Relaxed surfaces of Ti3InO (Cmcm)

Miller indices refer to the conventional cell with roughly a = 3.1 Å, b = 11.1 Å, c = 8.7 Å. A slab's termination, or an adsorbate's site, needn't be the most stable one. Unless it was free, the lattice is the bulk crystal's, which may come from another functional.

A (130) slab (10 In, 10 O and 30 Ti atoms), relaxed in r2SCAN:
50
Lattice="7.1912 0 0 0 8.7842 0 0 0 25.2809" pbc="T T F"
In 2.182 6.588 7.191
O 5.307 0.047 7.811
O 5.307 4.346 7.811
Ti 0.08 4.646 7.858
Ti 0.08 8.53 7.858
Ti 5.036 6.588 7.968
In 1.308 2.196 8.082
Ti 3.35 0.217 8.295
Ti 5.49 2.196 8.266
Ti 3.35 4.175 8.295
In 0.228 6.588 9.796
Ti 5.316 4.592 9.965
Ti 5.316 8.584 9.965
Ti 3.13 6.588 10.099
O 3.288 0.041 10.299
O 3.288 4.351 10.299
Ti 3.553 2.196 10.412
Ti 1.274 0.272 10.531
Ti 1.274 4.12 10.531
In 6.427 2.196 10.886
In 5.43 6.588 12.08
Ti 3.339 4.585 12.313
Ti 3.339 8.591 12.313
Ti 1.178 6.588 12.492
O 1.353 0 12.64
O 1.353 4.392 12.64
Ti 1.527 2.196 12.789
Ti 6.557 0.193 12.968
Ti 6.557 4.199 12.968
In 4.467 2.196 13.201
In 3.469 6.588 14.395
Ti 1.431 4.664 14.749
Ti 1.431 8.512 14.749
Ti 6.343 6.588 14.868
O 6.608 4.433 14.982
O 6.608 8.743 14.982
Ti 6.766 2.196 15.182
Ti 4.58 0.2 15.316
Ti 4.58 4.192 15.316
In 2.477 2.196 15.485
Ti 6.546 4.609 16.986
Ti 4.406 6.588 17.015
Ti 6.546 8.567 16.986
In 1.397 6.588 17.199
Ti 4.861 2.196 17.313
Ti 2.625 0.254 17.422
Ti 2.625 4.138 17.422
O 4.589 4.439 17.47
O 4.589 8.738 17.47
In 0.523 2.196 18.09

A (001) slab (4 In, 4 O and 12 Ti atoms), relaxed in r2SCAN with the first 10 atoms held:
20
Lattice="3.0546 0 0 1.5273 5.5426 0 0 0 30.2722" pbc="T T F"
Ti 3.055 0.251 11.742
In 1.527 2.761 11.742
Ti 3.055 4.196 13.738
O 0 0 13.938
Ti 1.527 1.346 14.138
In 3.055 2.782 16.134
Ti 1.527 5.291 16.134
Ti 1.527 1.346 18.13
O 0 0 18.33
Ti 3.055 4.196 18.53
In 3.053 2.706 7.121
Ti 1.527 5.129 7.573
Ti 1.526 1.424 9.301
O 3.054 0.05 9.614
Ti 3.055 4.189 9.731
In 1.527 2.755 20.497
Ti 3.054 0.223 20.579
Ti 3.054 4.12 22.489
Ti 1.527 1.332 22.836
O 1.527 5.496 22.877

A (011) slab (8 In, 8 O and 24 Ti atoms), relaxed in r2SCAN:
40
Lattice="3.0546 0 0 0 14.1437 0 0 0 28.1571" pbc="T T F"
Ti 0 12.693 7.605
Ti 1.527 10.496 7.876
In 1.527 0.721 8.651
Ti 0 3.035 8.723
In 1.527 7.859 8.771
O 1.527 4.347 9.026
O 0 11.232 9.054
Ti 0 5.573 9.658
Ti 1.527 12.315 9.972
Ti 0 9.767 10.503
Ti 1.527 3.201 10.91
Ti 0 0.633 11.198
Ti 1.527 7.474 11.631
O 1.527 1.553 12.256
In 0 5.146 12.423
O 0 8.645 12.374
In 0 12.216 12.386
Ti 1.527 9.843 13.026
Ti 0 2.474 13.304
Ti 1.527 0.057 13.896
Ti 0 7.52 14.261
Ti 1.527 5.102 14.853
Ti 0 11.877 15.131
In 1.527 2.43 15.734
In 1.527 9.504 15.771
O 1.527 13.075 15.783
O 0 6.024 15.901
Ti 0 0.103 16.526
Ti 1.527 6.944 16.959
Ti 0 4.376 17.247
Ti 1.527 11.953 17.654
Ti 0 9.405 18.185
Ti 1.527 2.004 18.499
O 0 3.23 19.131
O 1.527 10.488 19.103
Ti 1.527 4.542 19.434
In 0 13.861 19.386
In 0 6.856 19.506
Ti 0 11.224 20.282
Ti 1.527 9.027 20.552

A (131) slab (10 In, 10 O and 30 Ti atoms), relaxed in r2SCAN with the first 20 atoms held:
50
Lattice="7.1912 0 0 1.9462 9.0942 0 0 0 25.7073" pbc="T T F"
Ti 7.256 7.765 10.815
O 5.245 7.875 11.175
Ti 3.234 7.986 11.535
Ti 3.493 0.861 11.898
Ti 5.309 3.299 12.055
In 6.4 0.752 12.305
O 3.299 3.023 12.312
In 7.389 5.295 12.318
Ti 1.288 2.748 12.569
Ti 3.105 5.186 12.726
Ti 5.309 7.155 13.089
O 3.299 7.266 13.449
Ti 8.479 7.376 13.809
Ti 1.546 0.251 14.172
Ti 3.363 2.69 14.329
In 4.454 0.142 14.579
O 1.353 2.414 14.586
In 5.443 4.686 14.592
Ti 6.533 2.138 14.843
Ti 1.159 4.577 15
In 3.212 1.949 7.532
Ti 7.474 2.285 7.623
O 7.178 4.353 7.639
In 4.076 6.59 7.569
Ti 2.021 4.498 7.739
Ti 5.201 4.021 8.121
Ti 6.911 6.35 8.336
Ti 2.001 8.373 8.634
O 7.211 8.402 8.814
Ti 5.216 8.63 9.261
Ti 5.484 1.395 9.434
Ti 7.246 3.917 9.79
In 1.201 1.345 10.05
O 5.224 3.589 10.07
In 2.177 5.926 10.061
Ti 3.205 3.326 10.234
Ti 5.069 5.806 10.427
Ti 3.417 6.52 15.425
O 8.563 6.665 15.688
Ti 6.49 6.85 16.125
Ti 8.777 8.77 16.341
Ti 1.31 2.117 16.56
Ti 4.612 1.466 16.937
O 6.563 1.751 16.992
Ti 6.378 3.9 17.045
In 4.349 8.694 17.069
In 3.367 3.924 17.221
Ti 1.303 5.877 17.49
O 6.569 5.687 17.953
Ti 4.698 6.148 18.005
